Relaxed structures: I4/mcm TlInTe2(110) on R-3m Tl2O(0001)

1 cell of TlInTe2(110) on 4 of Tl2O(0001), with [1-11] along [1-210]; the film is strained by +0.8% and −2.8% in the plane and +0.9% along its normal. The learned potential PET-MAD placed the film on the substrate, for up to three pairs of terminations. DFT then relaxed up to 6 Å on each side of the interface, with the rest of the substrate held and the rest of the film rigid, and the same atoms of each slab alone.

The interface (8 In, 16 O, 16 Te and 40 Tl atoms), relaxed in r2SCAN+rVV10:
80
Lattice="7.025 0 0 -3.5125 6.0838 0 0 0 64" pbc="T T F"
Tl 1.756 1.011 7.631
Tl 5.268 1.011 7.631
Tl 0 4.053 7.631
Tl 3.512 4.053 7.631
O 1.75 3.038 9.139
O 5.263 3.038 9.139
O -0.006 6.08 9.139
O 3.507 6.08 9.139
Tl 0 2.027 10.654
Tl 3.513 2.027 10.654
Tl -1.756 5.069 10.654
Tl 1.756 5.069 10.654
Tl 0 0 13.995
Tl 3.512 0 13.995
Tl -1.756 3.042 13.995
Tl 1.756 3.042 13.995
O 0 2.028 15.51
O 3.513 2.028 15.51
O -1.756 5.07 15.51
O 1.756 5.07 15.51
Tl 1.756 1.014 17.02
Tl 5.269 1.014 17.02
Tl 0 4.056 17.02
Tl 3.513 4.056 17.02
Tl 0 0 20.368
Tl 3.513 0 20.368
Tl -1.756 3.042 20.368
Tl 1.756 3.042 20.368
O 0 2.028 21.878
O 3.513 2.028 21.878
O -1.756 5.07 21.878
O 1.756 5.07 21.878
Tl 1.756 1.014 23.393
Tl 5.269 1.014 23.393
Tl 0 4.056 23.393
Tl 3.513 4.056 23.393
Tl -1.775 5.077 26.734
Tl 1.74 5.068 26.748
Tl -0.01 2.025 26.752
Tl 3.49 2.026 26.752
O -0.043 4.049 28.238
O 3.513 4.042 28.247
O 1.742 1.019 28.286
O 5.249 1.037 28.252
Tl 5.253 3.05 29.754
Tl 1.737 3.05 29.805
Tl -0.019 6.073 29.757
Tl 3.502 6.069 29.758
Tl 5.314 1 32.779
Te 1.832 0.985 33.203
In 0.992 2.502 35.417
Te 5.219 2.907 35.443
Te 1.961 5.134 35.435
In -0.837 5.541 35.412
Te 1.83 0.973 37.631
Tl 5.341 0.967 38.471
Tl 3.586 4.01 38.478
Te 0.069 4.012 39.31
Te 3.719 2.09 41.521
In 0.934 2.49 41.523
In -0.787 5.541 41.52
Te 3.451 5.938 41.522
Te 0.067 4.014 43.733
Tl 5.342 0.968 44.571
Tl 3.584 4.009 44.564
Te 1.825 0.97 45.403
In 0.969 2.499 47.612
Te 5.207 2.896 47.614
Te 1.963 5.132 47.613
In -0.823 5.532 47.615
Te 1.823 0.972 49.825
Tl 5.341 0.967 50.656
Tl 3.586 4.01 50.663
Te 0.072 4.015 51.521
Te 3.712 2.091 53.692
In 0.909 2.492 53.738
In -0.757 5.538 53.743
Te 3.464 5.939 53.685
Te 0.062 4.006 55.947
Tl 3.576 4.02 56.33

The strained slab of I4/mcm TlInTe2(110) alone (8 In, 16 Te and 8 Tl atoms), relaxed in r2SCAN+rVV10:
32
Lattice="7.025 0 0 -3.5125 6.0838 0 0 0 38.4" pbc="T T F"
Tl 5.318 0.981 7.438
Te 1.808 0.96 7.82
In 0.991 2.491 10.024
In -0.856 5.53 10.027
Te 5.214 2.892 10.082
Te 1.948 5.127 10.075
Te 1.822 0.967 12.245
Tl 5.334 0.963 13.104
Tl 3.579 4.006 13.111
Te 0.062 4.008 13.943
Te 3.712 2.086 16.153
In 0.927 2.486 16.155
In -0.794 5.537 16.152
Te 3.444 5.934 16.154
Te 0.06 4.01 18.365
Tl 5.335 0.964 19.203
Tl 3.578 4.005 19.196
Te 1.818 0.966 20.035
In 0.962 2.495 22.245
Te 5.201 2.892 22.246
Te 1.956 5.128 22.245
In -0.829 5.528 22.247
Te 1.816 0.968 24.457
Tl 5.334 0.963 25.288
Tl 3.579 4.006 25.295
Te 0.065 4.012 26.153
Te 3.705 2.087 28.324
Te 3.457 5.935 28.318
In 0.902 2.489 28.371
In -0.763 5.534 28.375
Te 0.055 4.002 30.579
Tl 3.569 4.016 30.962

The interface (8 In, 16 O, 16 Te and 40 Tl atoms), relaxed in r2SCAN+rVV10:
80
Lattice="7.025 0 0 -3.5125 6.0838 0 0 0 64" pbc="T T F"
Tl 1.757 1.016 7.561
Tl 5.27 1.016 7.561
Tl 0.001 4.058 7.561
Tl 3.513 4.058 7.561
O 3.508 0.001 9.067
O 7.02 0.001 9.067
O 1.752 3.043 9.067
O 5.264 3.043 9.067
Tl 0.001 2.033 10.584
Tl 3.514 2.033 10.584
Tl -1.755 5.074 10.584
Tl 1.757 5.074 10.584
Tl 1.756 1.014 14.017
Tl 5.269 1.014 14.017
Tl 0 4.056 14.017
Tl 3.513 4.056 14.017
O 0 0 15.526
O 3.512 0 15.526
O -1.756 3.042 15.526
O 1.756 3.042 15.526
Tl 0 2.028 17.041
Tl 3.513 2.028 17.041
Tl -1.756 5.07 17.041
Tl 1.756 5.07 17.041
Tl 0 0 20.378
Tl 3.512 0 20.378
Tl -1.756 3.042 20.378
Tl 1.756 3.042 20.378
O 0 2.028 21.893
O 3.513 2.028 21.893
O -1.756 5.07 21.893
O 1.756 5.07 21.893
Tl 1.756 1.014 23.402
Tl 5.269 1.014 23.402
Tl 0 4.056 23.402
Tl 3.513 4.056 23.402
Tl -1.698 3.013 26.829
Tl 1.814 3.021 26.813
Tl -3.458 6.053 26.831
Tl 0.067 6.053 26.83
O 0.072 1.986 28.322
O 3.545 1.991 28.312
O -1.689 5.065 28.328
O 1.827 5.047 28.365
Tl 1.819 0.995 29.833
Tl 0.08 4.011 29.837
Tl 3.585 4.016 29.841
Tl 5.328 0.991 29.886
Tl -1.517 5.049 32.862
Te 2.053 5.004 33.284
In 4.743 0.446 35.498
Te 1.945 0.854 35.532
Te -1.313 3.078 35.505
In 2.916 3.487 35.494
Te 2.078 5.008 37.711
Tl 0.323 1.96 38.558
Tl -1.434 5.001 38.551
Te 3.831 1.962 39.39
Te 0.456 0.04 41.601
In 4.696 0.441 41.602
In 2.975 3.491 41.6
Te 0.189 3.888 41.601
Te 3.829 1.964 43.812
Tl 0.322 1.959 44.643
Tl -1.433 5.002 44.65
Te 2.075 5.004 45.482
In 4.731 0.449 47.692
Te 1.945 0.846 47.694
Te -1.3 3.082 47.693
In 2.94 3.482 47.695
Te 2.073 5.006 49.904
Tl 0.323 1.96 50.742
Tl -1.434 5.001 50.736
Te 3.835 1.966 51.601
Te 0.45 0.041 53.772
In 4.671 0.443 53.818
In 3.006 3.488 53.823
Te 0.202 3.889 53.765
Te 3.825 1.956 56.026
Tl 0.314 1.97 56.409
